Relaxed surfaces of GaMgF5 (P1)

Miller indices refer to the conventional cell with roughly a = 5.1 Å, b = 5.1 Å, c = 7.2 Å, alpha = 110.5°, beta = 110.1°, gamma = 92.1°. A slab's termination, or an adsorbate's site, needn't be the most stable one. Unless it was free, the lattice is the bulk crystal's, which may come from another functional.

A (11-4) slab (60 F, 12 Ga and 12 Mg atoms), relaxed in r2SCAN with the first 28 atoms held:
84
Lattice="7.3014 0 0 -0.0411 12.6177 0 0 0 24.2366" pbc="T T F"
F 0.333 10.782 10.819
F 5.491 12.34 10.89
F 0.001 8.182 11.015
F 1.845 6.275 11.053
F 3.871 3.706 11.215
Ga 7.271 6.276 11.2
F 3.333 9.056 11.225
Ga -0.032 12.545 11.237
Mg 3.621 12.609 11.222
Mg 3.63 5.717 11.29
F 7.022 1.867 11.416
F 5.397 6.368 11.428
F 1.785 0.235 11.509
F 7.254 4.474 11.588
F 4.012 1.294 12.649
F 1.869 2.852 12.72
F 3.639 11.312 12.845
F 5.483 9.405 12.882
F 0.208 6.836 13.044
Ga 3.608 9.406 13.03
Mg -0.001 3.122 13.052
Ga 3.647 3.057 13.067
Mg 7.269 8.847 13.12
F 6.972 12.186 13.054
F 3.358 4.997 13.246
F 5.423 3.365 13.338
F 1.734 9.498 13.258
F 3.591 7.604 13.417
F 5.519 6.084 6.937
F 0.105 1.72 7.151
F 1.771 6.317 7.168
F 1.881 12.491 7.276
F 5.505 0.002 7.438
F 0.129 4.355 7.435
F 3.59 3.896 7.467
Mg 3.671 5.976 7.648
Ga 7.257 6.182 7.611
F 3.798 10.318 7.624
Ga 0.037 12.577 7.655
F 7.261 10.802 7.916
F 7.08 7.961 7.951
Mg 3.654 12.208 8.037
F 3.893 7.673 8.591
Mg 0.093 2.886 8.75
F 1.833 9.165 9.098
F 5.549 3.116 9.18
Ga 3.71 3.25 9.215
F 3.652 1.321 9.278
Ga 3.619 9.401 9.268
F 0.258 0.627 9.368
F 1.864 3.22 9.419
F 3.775 5.237 9.425
F 7.026 5.815 9.412
Mg -0.031 9.419 9.386
F 5.383 9.62 9.664
F 3.289 11.36 9.772
F 0.026 1.813 14.452
F 5.513 6.09 14.697
F 1.762 12.467 14.73
F 0.202 4.422 14.844
Mg 3.573 11.995 14.84
F 3.419 2.521 14.909
Mg 3.61 6.289 14.893
F 6.972 8.322 14.906
F 3.826 9.93 14.866
F 5.369 0 15.014
Ga 7.203 12.526 14.967
Ga 7.25 6.303 15.108
F 1.728 6.574 15.105
F 7.203 10.77 15.624
Mg 0.018 2.701 16.211
F 3.593 4.947 16.313
F 3.814 7.724 16.285
F 5.541 3.251 16.528
F 0.056 0.778 16.62
Ga 3.626 3.168 16.665
Mg 7.181 9.049 16.667
Ga 3.612 9.468 16.723
F 1.716 3.232 16.83
F 3.441 11.288 16.766
F 7.099 6.968 16.852
F 1.813 9.223 17.156
F 5.362 9.457 17.364
F 3.741 1.971 17.923

A (001) slab (40 F, 8 Ga and 8 Mg atoms), relaxed in r2SCAN with the first 22 atoms held:
56
Lattice="5.1361 0 0 0.0717 10.3076 0 0 0 27.0553" pbc="T T F"
Mg 3.539 1.604 11.786
Mg 3.575 6.758 11.786
F 0.101 2.404 11.996
F 0.137 7.558 11.996
Ga 1.291 3.865 12.145
Ga 1.327 9.019 12.145
F 2.53 0.088 12.273
F 2.566 5.242 12.273
F 2.408 2.787 13.267
F 2.444 7.941 13.267
F 0.24 4.53 13.528
F 0.276 9.684 13.528
F 4.158 1.502 14.749
F 4.194 6.655 14.749
F 1.529 0.985 15.198
F 1.565 6.139 15.198
Ga 5.123 0.017 15.277
Mg 2.608 2.561 15.323
Ga 5.159 5.17 15.277
Mg 2.644 7.715 15.323
F 3.65 4.165 15.473
F 3.686 9.319 15.473
F 3.731 6.453 7.576
F 1.704 8.969 8.217
F 3.938 3.614 8.343
F 1.371 3.904 8.325
F 1.343 1.323 8.449
Mg 5.027 5.208 8.838
F 1.255 6.536 8.801
Ga 2.791 7.533 8.756
F 4.168 8.776 8.754
Ga 2.534 2.63 8.892
Mg 0.323 10.11 8.985
F 3.754 1.266 9.527
F 3.714 6.234 9.947
F 0.391 4.656 10.737
F 2.428 8.148 10.726
F 2.434 2.929 10.751
F 0.419 10.052 10.869
F 1.077 8.793 15.735
F 1.045 3.739 16.151
F 4.824 5.68 17.14
F 0.085 0.348 17.156
F 3.148 2.101 17.29
F 2.739 7.586 17.325
Mg 0.676 4.406 18.26
Ga 4.208 1.124 18.467
F 2.385 5.206 18.475
F 5.056 7.871 18.615
Ga 3.651 6.627 18.659
F 2.765 0.058 18.842
Mg 1.462 8.976 18.828
F 5.14 2.686 18.852
F 0.155 0.109 19.595
F 4.733 5.428 19.574
F 2.582 7.652 19.795

A (11-1) slab (30 F, 6 Ga and 6 Mg atoms), relaxed in r2SCAN with the first 14 atoms held:
42
Lattice="7.3014 0 0 -3.6541 6.3677 0 0 0 23.9735" pbc="T T F"
F 1.869 0.155 10.812
F 3.871 1.885 10.785
F 3.664 4.317 10.917
Mg -0.001 0.005 11.213
Ga -0.007 6.327 11.165
F -0.047 1.953 11.636
F 1.769 6.249 11.568
F -0.305 4.579 11.777
Mg 3.63 2.84 12.557
F 3.358 0.789 12.927
F 1.845 3.327 12.918
Ga -0.03 3.2 12.993
F -3.305 5.804 13.059
F 5.397 3.051 13.188
F 5.673 0.101 6.892
F 0.093 4.623 7.069
F 1.787 0.071 7.248
F 0.104 2.001 7.423
Mg 3.772 0.058 7.534
Ga 0.016 0.19 7.678
F 3.659 4.668 8.002
F 3.801 1.893 8.083
Mg 0.105 3.53 8.578
Ga 3.745 3.284 9.297
F -1.687 3.425 9.321
F 6.862 0.448 9.411
F 1.864 3.225 9.355
F 0.261 5.684 9.399
F 0.389 1.908 14.307
F -0.091 4.268 14.53
F 5.518 0.11 14.585
Ga 0.03 0.134 14.801
Mg 0.015 6.175 15.043
F -1.896 6.204 15.334
F 3.66 1.789 15.351
F 3.347 4.642 15.462
Mg 0.014 3.208 16.369
Ga 3.609 3.18 16.445
F -0.244 1.231 16.455
F 0.25 5.091 16.726
F 5.265 3.305 17.082
F 1.994 2.983 17.176

A (101) slab (40 F, 8 Ga and 8 Mg atoms), relaxed in r2SCAN with the first 19 atoms held:
56
Lattice="5.1361 0 0 -2.5046 10.0044 0 0 0 27.3151" pbc="T T F"
F -0.978 8.896 11.45
F 0.204 6.479 11.861
F 0.065 3.865 12.033
F 1.529 8.783 12.126
Mg 3.504 3.114 12.38
F 2.373 4.969 12.77
Ga -0.013 8.087 12.803
F 0.247 1.054 12.934
F -1.522 7.436 13.594
F 2.494 2.255 13.721
F -0.119 9.64 14.02
F 1.028 7.49 14.364
Ga 1.219 1.112 14.499
Mg 2.573 6.103 14.499
F -1.014 4.921 14.73
F 0.169 2.504 15.142
F -2.476 9.894 15.313
F 1.493 4.808 15.406
Mg 0.963 9.144 15.661
F 1.164 9.658 6.528
F 3.858 5.069 7.6
F 2.096 7.379 7.69
Ga 1.052 8.888 8.08
F 1.582 2.936 8.224
Mg -0.085 3.786 8.207
F 4.023 2.33 8.72
Mg 3.432 6.543 8.702
F -0.254 7.72 8.651
F 2.35 0.251 8.756
F 2.173 9.301 9.466
Ga 2.443 1.906 9.552
F 0.232 4.967 9.679
F 2.493 6.174 10.328
F 0.895 1.594 10.443
F 2.481 3.628 10.689
F 3.486 1.445 11.137
Mg 5.103 0.073 11.211
Ga 1.268 5.083 11.226
Ga -0.08 4.097 16.05
F 2.313 0.951 16.108
F 3.09 7.146 16.229
F 3.523 3.503 16.906
F -0.03 5.64 17.199
F 0.208 8.316 17.191
F 0.859 3.387 17.56
Ga -1.091 7.127 17.839
Mg 2.502 2.361 18.044
F 4.056 1.123 18.302
F -2.102 8.662 18.496
F 2.693 6.119 18.556
Mg 1.17 5.079 18.819
F 1.562 1.033 19.141
F -0.01 6.63 19.331
Ga 0.011 0.191 19.381
F 2.26 3.662 19.504
F 2.036 9.945 20.965
